Relaxed surfaces of PbHfO4 (Cmmm)

Miller indices refer to the conventional cell with roughly a = 6.9 Å, b = 7.0 Å, c = 3.3 Å. A slab's termination, or an adsorbate's site, needn't be the most stable one. Unless it was free, the lattice is the bulk crystal's, which may come from another functional.

A (100) slab (5 Hf, 20 O and 5 Pb atoms), relaxed in r2SCAN+rVV10:
30
Lattice="3.2825 0 0 0 6.9598 0 0 0 31.4521" pbc="T T F"
O 0 0 7.513
Hf 1.641 0 8.614
O 1.641 2.14 8.59
O 1.641 4.82 8.59
Pb 0 3.48 8.895
O 0 0 10.081
O 0 3.48 10.981
Pb 0 0 12.206
O 1.641 1.422 12.275
Hf 1.641 3.48 12.324
O 1.641 5.538 12.275
O 0 3.48 13.571
O 0 0 14.419
Hf 1.641 0 15.726
O 1.641 2.088 15.726
Pb 0 3.48 15.726
O 1.641 4.872 15.726
O 0 0 17.034
O 0 3.48 17.881
Hf 1.641 3.48 19.128
Pb 0 0 19.246
O 1.641 1.422 19.177
O 1.641 5.538 19.177
O 0 3.48 20.471
O 0 0 21.372
Pb 0 3.48 22.557
Hf 1.641 0 22.838
O 1.641 2.14 22.862
O 1.641 4.82 22.862
O 0 0 23.94

A (100) slab (7 Hf, 28 O and 7 Pb atoms), relaxed in r2SCAN+rVV10 with the first 8 atoms held:
42
Lattice="3.2825 0 0 0 6.9598 0 0 0 38.3818" pbc="T T F"
O 0 0 17.022
O 0 3.48 17.895
Pb 0 0 19.191
O 1.641 1.401 19.191
Hf 1.641 3.48 19.191
O 1.641 5.559 19.191
O 0 3.48 20.487
O 0 0 21.359
O 0 0 7.5
Hf 1.641 0 8.601
O 1.641 2.14 8.6
O 1.641 4.82 8.6
Pb 0 3.48 8.913
O 0 0 10.068
O 0 3.48 10.999
Pb 0 0 12.189
O 1.641 1.421 12.273
Hf 1.641 3.48 12.347
O 1.641 5.539 12.273
O 0 3.48 13.59
O 0 0 14.406
Hf 1.641 0 15.697
O 1.641 2.083 15.725
O 1.641 4.877 15.725
Pb 0 3.48 15.756
Pb 0 3.48 22.626
Hf 1.641 0 22.684
O 1.641 2.083 22.657
O 1.641 4.877 22.657
O 0 0 23.976
O 0 3.48 24.791
Hf 1.641 3.48 26.035
O 1.641 1.421 26.109
O 1.641 5.539 26.109
Pb 0 0 26.193
O 0 3.48 27.383
O 0 0 28.314
Pb 0 3.48 29.469
Hf 1.641 0 29.78
O 1.641 2.14 29.782
O 1.641 4.82 29.782
O 0 0 30.882
